Relaxed structures from a DFT study of MeSH adsorbed on bare NiSi(010), in the setting Pnma, whose b is the shortest axis

They can include metastable forms and reference structures, such as a clean host or a free molecule. Learned potentials proposed many of the starting structures, and made any amorphous part.

A slab (CH4Ni40SSi40), relaxed in vdW-DF2 with the first 32 atoms held:
86
Lattice="10.5823 0 0 0 11.5342 0 0 0 29.1088" pbc="T T F"
Si 4.347 0.486 5.198
Si 9.638 0.486 5.198
Si 1.701 2.396 5.198
Si 6.992 2.396 5.198
Ni 5.248 3.97 5.198
Ni 10.54 3.97 5.198
Ni 2.602 4.68 5.198
Ni 7.894 4.68 5.198
Si 4.347 6.254 5.198
Si 9.638 6.254 5.198
Si 1.701 8.164 5.198
Si 6.992 8.164 5.198
Ni 5.248 9.738 5.198
Ni 10.54 9.738 5.198
Ni 2.602 10.447 5.198
Ni 7.894 10.447 5.198
Ni 2.688 1.087 6.938
Ni 7.98 1.087 6.938
Ni 0.043 1.796 6.938
Ni 5.334 1.796 6.938
Si 3.59 3.37 6.938
Si 8.881 3.37 6.938
Si 0.944 5.28 6.938
Si 6.236 5.28 6.938
Ni 2.688 6.854 6.938
Ni 7.98 6.854 6.938
Ni 0.043 7.564 6.938
Ni 5.334 7.564 6.938
Si 3.59 9.138 6.938
Si 8.881 9.138 6.938
Si 0.944 11.048 6.938
Si 6.236 11.048 6.938
Si 9.592 0.467 8.628
Ni 5.259 3.974 8.649
Ni 10.545 3.983 8.648
Si 4.314 6.225 8.633
Si 9.6 6.206 8.626
Si 1.674 8.21 8.628
Si 6.941 8.202 8.619
Si 4.326 0.496 8.694
Si 1.69 2.404 8.652
Si 6.963 2.381 8.674
Ni 2.607 4.634 8.681
Ni 7.885 4.625 8.692
Ni 5.25 9.785 8.657
Ni 10.544 9.785 8.689
Ni 2.616 10.439 8.663
Ni 7.892 10.434 8.672
Ni 0.017 1.761 10.314
Si 0.948 5.365 10.341
Ni 2.664 6.896 10.332
Ni 7.921 6.889 10.296
Ni 0.014 7.523 10.309
Si 8.863 9.049 10.35
Si 3.664 3.326 10.382
Si 8.881 3.289 10.409
Si 6.191 5.347 10.352
Ni 5.293 7.516 10.355
Si 3.619 9.091 10.366
Si 0.991 11.115 10.415
Si 6.271 11.08 10.42
Ni 7.965 1.14 10.467
Ni 2.672 1.156 10.465
Ni 5.338 1.725 10.508
Ni 10.466 4.097 11.848
Ni 7.833 4.699 11.809
Ni 10.531 9.681 11.816
Ni 5.19 4.061 11.926
Ni 2.551 4.638 11.867
Ni 5.236 9.728 11.917
Ni 2.602 10.386 11.91
Ni 7.896 10.367 11.913
Si 9.674 0.292 12.032
Si 9.545 6.226 12.044
Si 1.715 8.241 12.045
Si 4.335 0.332 12.125
Si 1.552 2.517 12.054
Si 4.271 6.184 12.103
Si 6.996 8.24 12.057
Si 6.936 2.556 12.177
H 7.199 1.912 13.501
S 0.1 1.502 13.767
H 1.555 11.149 14.36
C 0.864 0.248 14.915
H 0.058 11.188 15.342
H 1.387 0.801 15.694

A slab (CH4Ni40SSi40), relaxed in RPBE with the first 32 atoms held:
86
Lattice="10.3644 0 0 0 11.2968 0 0 0 28.5096" pbc="T T F"
Si 4.257 0.476 5.091
Si 9.44 0.476 5.091
Si 1.666 2.347 5.091
Si 6.848 2.347 5.091
Ni 5.14 3.889 5.091
Ni 10.322 3.889 5.091
Ni 2.549 4.584 5.091
Ni 7.731 4.584 5.091
Si 4.257 6.125 5.091
Si 9.44 6.125 5.091
Si 1.666 7.996 5.091
Si 6.848 7.996 5.091
Ni 5.14 9.537 5.091
Ni 10.322 9.537 5.091
Ni 2.549 10.232 5.091
Ni 7.731 10.232 5.091
Ni 2.633 1.065 6.795
Ni 7.816 1.065 6.795
Ni 0.042 1.759 6.795
Ni 5.224 1.759 6.795
Si 3.516 3.301 6.795
Si 8.699 3.301 6.795
Si 0.924 5.171 6.795
Si 6.107 5.171 6.795
Ni 2.633 6.713 6.795
Ni 7.816 6.713 6.795
Ni 0.042 7.408 6.795
Ni 5.224 7.408 6.795
Si 3.516 8.95 6.795
Si 8.699 8.95 6.795
Si 0.924 10.82 6.795
Si 6.107 10.82 6.795
Si 9.438 5.956 8.345
Si 6.839 8.164 8.338
Si 4.252 5.96 8.354
Si 1.675 8.157 8.353
Si 9.409 0.547 8.52
Ni 5.123 3.788 8.52
Ni 10.301 3.803 8.506
Ni 2.518 4.473 8.538
Ni 7.692 4.474 8.518
Ni 5.111 9.642 8.504
Ni 10.291 9.632 8.508
Ni 2.537 10.328 8.523
Ni 7.704 10.324 8.529
Si 4.255 0.585 8.588
Si 6.836 2.239 8.575
Si 1.665 2.259 8.552
Ni 2.634 6.725 9.848
Ni 7.809 6.737 9.787
Ni 0.046 7.396 9.811
Ni 5.222 7.39 9.826
Si 6.077 5.248 10.082
Si 0.89 5.259 10.087
Si 3.504 8.879 10.089
Si 8.673 8.867 10.093
Ni 10.355 1.742 10.252
Si 0.93 10.777 10.323
Ni 2.595 1.102 10.407
Ni 7.805 1.107 10.409
Si 3.556 3.32 10.357
Si 8.665 3.339 10.362
Si 6.17 10.752 10.352
Ni 5.222 1.708 10.456
Ni 2.496 4.887 11.695
Ni 7.68 5.018 11.694
Ni 5.129 9.135 11.72
Ni 10.295 9.138 11.716
Si 4.238 0.06 11.822
Ni 5.074 4.231 11.793
Ni 10.216 4.247 11.766
Si 4.302 6.474 11.782
Si 9.506 6.529 11.786
Si 1.789 7.688 11.799
Si 6.975 7.651 11.777
Ni 2.492 9.935 11.768
Ni 7.724 9.92 11.821
Si 9.481 0.131 11.886
Si 1.493 2.644 11.853
Si 6.816 2.729 11.971
H 7.158 2.191 13.338
S 0.127 1.472 13.513
H 1.653 11.014 14.278
C 0.946 0.4 14.764
H 0.167 11.13 15.289
H 1.47 1.06 15.467
